Relaxed structures from a DFT study of a free-standing 1.68 nm diameter [111] nanowire of Al3Sc (Pm-3m); 92 atoms per repeat

They can include metastable forms, forms that only their symmetry keeps from distorting, and reference structures, such as a clean host or a free molecule. Many lattices were held, and may come from another functional.

A wire (69 Al and 23 Sc atoms), relaxed in PBEsol:
92
Lattice="7.0782 0 0 0 27.4 0 0 -13.7 23.7291" pbc="T F F"
Al 2.465 8.111 4.023
Al 7.033 4.826 4.142
Al 4.679 6.484 4.115
Al 2.344 5.606 5.23
Al 4.716 8.979 5.281
Sc 4.677 3.96 5.431
Sc 0.02 7.323 5.425
Sc 2.285 10.582 5.401
Al 7.029 2.48 5.467
Al 2.307 2.955 6.682
Al 6.985 9.827 6.708
Al 4.716 11.487 6.729
Al 2.401 8.088 6.791
Al 4.643 1.56 6.9
Al 7.042 4.843 6.899
Al 4.703 6.453 6.862
Al 2.465 13.011 6.852
Sc 0.02 12.19 8.235
Sc 7.058 2.345 8.294
Al 4.695 3.962 8.279
Sc 2.345 5.598 8.262
Al 7.075 7.292 8.268
Sc 4.704 8.91 8.296
Al 2.401 10.624 8.255
Al 4.679 13.744 8.307
Al 2.383 0.719 8.365
Al 4.751 1.253 9.634
Al 2.344 13.218 9.624
Al 2.368 3.114 9.695
Al 7.074 4.787 9.726
Al 4.698 6.446 9.732
Al 2.367 8.09 9.717
Al 7.075 9.743 9.684
Al 4.703 11.381 9.707
Al 7.033 14.55 9.756
Al 0.04 -0.108 9.87
Sc 4.721 3.934 11.127
Al 2.372 5.626 11.138
Sc 0.004 7.279 11.122
Al 4.698 8.899 11.148
Sc 2.345 10.596 11.147
Al 7.042 12.154 11.119
Al 4.817 -0.963 11.248
Sc 2.409 0.636 11.22
Al 0.014 2.3 11.154
Sc 4.677 13.866 11.151
Al 7.029 14.576 12.451
Al 7.07 -0.277 12.607
Al 4.758 1.472 12.575
Al 2.38 3.131 12.57
Al 0.006 4.813 12.57
Al 4.714 6.448 12.56
Al 2.372 8.091 12.562
Al 7.074 9.734 12.582
Al 4.695 11.399 12.573
Al 2.307 13.286 12.646
Sc 4.693 -0.94 14.043
Sc 0.015 2.374 13.966
Al 4.726 3.959 14.018
Sc 2.375 5.615 14.004
Al 0.006 7.258 13.982
Sc 4.721 8.947 14.021
Al 2.368 10.597 14.015
Sc 7.058 12.195 13.98
Al 4.643 13.794 13.963
Al 2.325 0.613 14.057
Al 4.726 6.431 15.445
Al 2.38 8.099 15.438
Al 0.014 9.74 15.45
Al 2.383 12.946 15.424
Al 0.036 -0.232 15.46
Al 4.788 1.438 15.514
Al 2.356 3.141 15.454
Al 0.013 4.769 15.469
Al 4.751 11.58 15.596
Sc 2.398 0.697 16.839
Sc 0.015 7.268 16.791
Al 0.007 2.281 16.94
Sc 4.698 3.942 16.901
Al 2.356 5.596 16.871
Al 4.758 8.924 16.877
Sc 2.409 10.515 16.924
Al 0.04 12.057 16.893
Al 2.22 3.145 18.282
Al 4.817 11.291 18.322
Al 0.007 4.739 18.359
Al 4.788 6.396 18.376
Al 2.325 8.07 18.362
Al 7.07 9.771 18.408
Sc 2.398 5.618 19.68
Sc 4.693 8.858 19.7
Al 0.036 7.278 19.796

A wire (69 Al and 23 Sc atoms), relaxed in r2SCAN:
92
Lattice="7.0782 0 0 0 27.4 0 0 -13.7 23.7291" pbc="T F F"
Al 2.487 8.13 3.97
Al 7.037 4.815 4.122
Al 4.66 6.489 4.088
Al 2.342 5.63 5.194
Al 4.694 8.975 5.278
Al 7.033 2.477 5.443
Sc 4.662 3.947 5.4
Sc 0.016 7.338 5.381
Sc 2.254 10.606 5.359
Al 2.301 2.922 6.677
Al 6.96 9.836 6.693
Al 4.694 11.492 6.73
Al 4.698 6.452 6.838
Al 2.402 8.091 6.752
Al 2.487 13.047 6.809
Al 4.627 1.546 6.893
Al 7.029 4.84 6.877
Sc 2.341 5.596 8.243
Al 7.069 7.293 8.249
Al 2.402 10.657 8.234
Sc 0.016 12.221 8.201
Sc 7.051 2.324 8.282
Al 4.692 3.955 8.265
Sc 4.695 8.915 8.288
Al 4.66 13.765 8.289
Al 2.392 0.702 8.369
Al 4.754 1.223 9.632
Al 2.342 13.237 9.585
Al 2.368 3.098 9.691
Al 7.072 4.78 9.716
Al 4.694 6.445 9.722
Al 2.363 8.095 9.708
Al 7.069 9.759 9.673
Al 4.698 11.402 9.696
Al 7.037 14.573 9.756
Al 0.035 -0.129 9.88
Sc 4.723 3.924 11.125
Al 2.374 5.625 11.134
Sc 0.003 7.283 11.114
Al 4.694 8.907 11.144
Sc 2.341 10.613 11.14
Al 7.029 12.175 11.112
Sc 4.662 13.9 11.147
Al 4.845 -0.997 11.247
Sc 2.416 0.604 11.225
Al 0.017 2.283 11.154
Al 7.033 14.597 12.441
Al 7.065 -0.28 12.612
Al 4.768 1.447 12.572
Al 2.385 3.119 12.574
Al 0.008 4.808 12.573
Al 4.715 6.449 12.559
Al 2.374 8.095 12.56
Al 7.072 9.746 12.583
Al 4.692 11.415 12.572
Al 2.301 13.306 12.673
Sc 0.022 2.361 13.979
Al 4.73 3.95 14.028
Sc 2.379 5.609 14.014
Al 0.008 7.258 13.988
Sc 4.723 8.953 14.029
Al 2.368 10.609 14.027
Sc 7.051 12.215 13.993
Al 4.627 13.807 13.972
Sc 4.692 -0.983 14.053
Al 2.33 0.601 14.075
Al 2.392 12.951 15.441
Al 0.045 -0.263 15.472
Al 4.8 1.415 15.525
Al 2.361 3.13 15.48
Al 0.021 4.761 15.483
Al 4.73 6.426 15.458
Al 2.385 8.102 15.45
Al 0.017 9.748 15.465
Al 4.754 11.597 15.621
Sc 0.022 7.263 16.809
Sc 2.413 0.667 16.87
Al 0.022 2.275 16.949
Sc 4.703 3.924 16.932
Al 2.361 5.579 16.893
Al 4.768 8.939 16.898
Al 0.035 12.058 16.916
Sc 2.416 10.526 16.954
Al 2.203 3.126 18.314
Al 0.022 4.734 18.368
Al 4.8 6.398 18.402
Al 2.33 8.061 18.382
Al 7.065 9.768 18.413
Al 4.845 11.308 18.351
Sc 2.413 5.607 19.722
Sc 4.692 8.871 19.742
Al 0.045 7.282 19.828
